Relaxed crystal structures

Ra2Bi (I4/mmm), relaxed in r2SCAN+rVV10:
{"group": "I4/mmm", "cell": {"a": 5.475, "c": 19.593}, "sites": [["Ra", "4c", 0, 0.5, 0], ["Ra", "4e", 0, 0, 0.3204], ["Bi", "4e", 0, 0, 0.1341]]}

RaAc3Bi4 (Pm-3m), relaxed in r2SCAN+rVV10:
{"group": "Pm-3m", "cell": {"a": 6.96}, "sites": [["Ra", "1a", 0, 0, 0], ["Ac", "3c", 0, 0.5, 0.5], ["Bi", "1b", 0.5, 0.5, 0.5], ["Bi", "3d", 0.5, 0, 0]]}

Ac4PbBi3 (Pm-3m), relaxed in r2SCAN+rVV10:
{"group": "Pm-3m", "cell": {"a": 6.86}, "sites": [["Pb", "1a", 0, 0, 0], ["Bi", "3c", 0, 0.5, 0.5], ["Ac", "1b", 0.5, 0.5, 0.5], ["Ac", "3d", 0.5, 0, 0]]}

Ac4Bi3Po (Pm-3m), relaxed in r2SCAN+rVV10:
{"group": "Pm-3m", "cell": {"a": 6.849}, "sites": [["Po", "1a", 0, 0, 0], ["Bi", "3c", 0, 0.5, 0.5], ["Ac", "1b", 0.5, 0.5, 0.5], ["Ac", "3d", 0.5, 0, 0]]}

Ac4PbBi3 (R-3m), relaxed in r2SCAN+rVV10:
{"group": "R-3m", "cell": {"a": 4.799, "c": 48.617}, "sites": [["Pb", "3a", 0, 0, 0], ["Bi", "3b", 0, 0, 0.5], ["Bi", "6c", 0, 0, 0.2492], ["Ac", "6c", 0, 0, 0.1254], ["Ac", "6c", 0, 0, 0.3762]]}

RaSrBi (I4/mmm), relaxed in r2SCAN+rVV10:
{"group": "I4/mmm", "cell": {"a": 5.291, "c": 18.91}, "sites": [["Sr", "4c", 0, 0.5, 0], ["Ra", "4e", 0, 0, 0.3241], ["Bi", "4e", 0, 0, 0.1278]]}

Ra3SrBi2 (Immm), relaxed in PBEsol:
{"group": "Immm", "cell": {"a": 5.239, "b": 5.434, "c": 19.044}, "sites": [["Sr", "2b", 0, 0.5, 0.5], ["Ra", "2d", 0.5, 0, 0.5], ["Ra", "4i", 0, 0, 0.3217], ["Bi", "4i", 0, 0, 0.1306]]}

RaCaBi (I4/mmm), relaxed in r2SCAN+rVV10:
{"group": "I4/mmm", "cell": {"a": 5.134, "c": 18.649}, "sites": [["Ca", "4c", 0, 0.5, 0], ["Ra", "4e", 0, 0, 0.3271], ["Bi", "4e", 0, 0, 0.1224]]}

Ra2BaCaBi2 (Immm), relaxed in r2SCAN+rVV10:
{"group": "Immm", "cell": {"a": 5.243, "b": 5.342, "c": 18.886}, "sites": [["Ca", "2b", 0, 0.5, 0.5], ["Ba", "2d", 0.5, 0, 0.5], ["Ra", "4i", 0, 0, 0.3245], ["Bi", "4i", 0, 0, 0.1286]]}

Ac4Bi3Po (R-3m), relaxed in r2SCAN+rVV10:
{"group": "R-3m", "cell": {"a": 4.85, "c": 47.465}, "sites": [["Po", "3a", 0, 0, 0], ["Bi", "3b", 0, 0, 0.5], ["Bi", "6c", 0, 0, 0.25], ["Ac", "6c", 0, 0, 0.1256], ["Ac", "6c", 0, 0, 0.3773]]}

Ac4Bi3Po (I4/mmm), relaxed in r2SCAN+rVV10:
{"group": "I4/mmm", "cell": {"a": 6.85, "c": 13.704}, "sites": [["Po", "2a", 0, 0, 0], ["Bi", "2b", 0, 0, 0.5], ["Bi", "4d", 0, 0.5, 0.25], ["Ac", "4c", 0, 0.5, 0], ["Ac", "4e", 0, 0, 0.2548]]}
